Relaxed surfaces of PdSrNa7Mg (P4mm)

Miller indices refer to the conventional cell with roughly a = 3.6 Å, c = 26.1 Å. A slab's termination, or an adsorbate's site, needn't be the most stable one. Unless it was free, the lattice is the bulk crystal's, which may come from another functional.

A (001) slab (1 Mg, 7 Na, 1 Pd and 1 Sr atoms), relaxed in r2SCAN with the first 5 atoms held:
10
Lattice="3.6082 0 0 0 3.6082 0 0 0 37.64" pbc="T T F"
Na 0 0 13.333
Na 1.804 1.804 16.142
Na 0 0 18.959
Na 1.804 1.804 21.751
Na 0 0 24.537
Na 0 0 7.775
Na 1.804 1.804 10.533
Mg 1.804 1.804 26.762
Pd 0 0 27.913
Sr 1.804 1.804 29.886

A (001) slab (1 Mg, 7 Na, 1 Pd and 1 Sr atoms), relaxed in r2SCAN with the first 6 atoms held:
10
Lattice="3.6082 0 0 0 3.6082 0 0 0 38.0569" pbc="T T F"
Na 1.804 1.804 13.306
Na 0 0 16.123
Na 1.804 1.804 18.915
Na 0 0 21.701
Mg 1.804 1.804 23.951
Pd 0 0 25.044
Na 1.804 1.804 7.739
Na 0 0 10.503
Sr 1.804 1.804 27.096
Na 0 0 30.256

A (105) slab (4 Mg, 28 Na, 4 Pd and 4 Sr atoms), relaxed in r2SCAN with the first 13 atoms held:
40
Lattice="3.6082 0 0 0 31.2308 0 0 0 27.0446" pbc="T T F"
Sr 1.804 21.364 12.294
Pd 0 18.641 12.577
Na 0 25.061 12.7
Na 1.804 28.418 12.866
Na 0 0.513 13.009
Na 1.804 3.848 13.159
Na 0 7.19 13.314
Mg 1.804 16.706 13.418
Na 1.804 10.511 13.454
Na 0 13.827 13.591
Sr 1.804 19.28 15.239
Pd 0 16.556 15.522
Na 0 22.977 15.645
Na 0 18.861 7.702
Sr 1.804 22.543 8.762
Na 0 26.602 9.58
Na 1.804 30.263 9.898
Pd 0 20.476 10.034
Na 0 2.506 10.07
Na 1.804 5.9 10.228
Na 0 9.248 10.378
Na 1.804 12.562 10.511
Na 0 15.806 10.532
Mg 1.804 18.582 10.588
Na 1.804 26.304 15.82
Mg 1.804 14.676 15.984
Na 0 29.614 15.98
Na 1.804 1.728 16.121
Na 0 5.074 16.245
Na 1.804 8.444 16.432
Na 0 11.819 16.813
Pd 0 14.7 17.872
Sr 1.804 17.068 18.317
Na 0 20.802 18.592
Na 1.804 24.154 18.748
Na 0 27.466 18.894
Na 1.804 30.802 19.044
Na 0 2.931 19.201
Na 1.804 6.241 19.255
Mg 1.804 13.612 19.307

A (103) slab (4 Mg, 28 Na, 4 Pd and 4 Sr atoms), relaxed in r2SCAN with the first 15 atoms held:
40
Lattice="3.6082 0 0 0 27.6958 0 0 0 28.394" pbc="T T F"
Sr 1.804 25.971 11.963
Na 1.804 17.024 12.083
Na 0 13.748 12.653
Pd 0 23.37 12.818
Na 1.804 10.45 13.212
Na 0 7.159 13.775
Mg 1.804 21.659 14.052
Na 1.804 3.88 14.342
Na 0 18.883 14.833
Na 0 0.564 14.895
Sr 1.804 24.561 15.284
Na 1.804 15.613 15.405
Na 0 12.338 15.974
Pd 0 21.96 16.14
Na 1.804 9.04 16.533
Na 1.804 6.078 7.764
Na 0 2.594 8.034
Na 0 22.318 8.089
Sr 1.804 26.26 8.237
Na 1.804 18.831 8.665
Na 0 15.381 9.307
Na 1.804 11.974 9.88
Pd 0 24.563 9.956
Na 0 8.504 10.332
Mg 1.804 22.847 10.911
Na 1.804 5.125 10.999
Na 0 1.831 11.419
Na 0 20.156 11.523
Mg 1.804 20.223 16.982
Na 0 5.714 17.106
Na 1.804 2.396 17.632
Na 0 26.798 18.294
Na 0 17.594 18.371
Na 1.804 14.192 18.744
Pd 0 20.644 18.82
Sr 1.804 23.054 18.767
Na 0 10.834 19.282
Na 1.804 7.499 19.874
Na 0 4.193 20.319
Mg 1.804 19.856 20.436

A (110) slab (4 Mg, 28 Na, 4 Pd and 4 Sr atoms), relaxed in r2SCAN with the first 20 atoms held:
40
Lattice="5.1028 0 0 0 25.4928 0 0 0 23.0542" pbc="T T F"
Sr 0 1.957 10.251
Na 2.551 5.209 10.251
Na 0 8.045 10.251
Na 2.551 10.842 10.251
Na 0 13.651 10.251
Na 2.551 16.469 10.251
Na 0 19.261 10.251
Na 2.551 22.047 10.251
Mg 0 24.297 10.251
Pd 2.551 25.39 10.251
Sr 2.551 1.957 12.803
Na 0 5.209 12.803
Na 2.551 8.045 12.803
Na 0 10.842 12.803
Na 2.551 13.651 12.803
Na 0 16.469 12.803
Na 2.551 19.261 12.803
Na 0 22.047 12.803
Mg 2.551 24.297 12.803
Pd 0 25.39 12.803
Sr 2.551 1.847 7.236
Na 0 22.368 7.202
Na 0 5.175 7.645
Na 2.551 8.028 7.634
Na 0 16.541 7.634
Na 2.551 19.485 7.609
Na 0 10.838 7.653
Na 2.551 13.669 7.653
Mg 2.551 24.218 7.959
Pd 0 25.414 7.96
Mg 0 24.218 15.095
Pd 2.551 25.414 15.094
Na 2.551 5.175 15.409
Na 0 8.028 15.42
Na 2.551 10.838 15.401
Na 0 13.669 15.401
Na 2.551 16.541 15.42
Na 0 19.485 15.446
Sr 0 1.847 15.818
Na 2.551 22.368 15.852
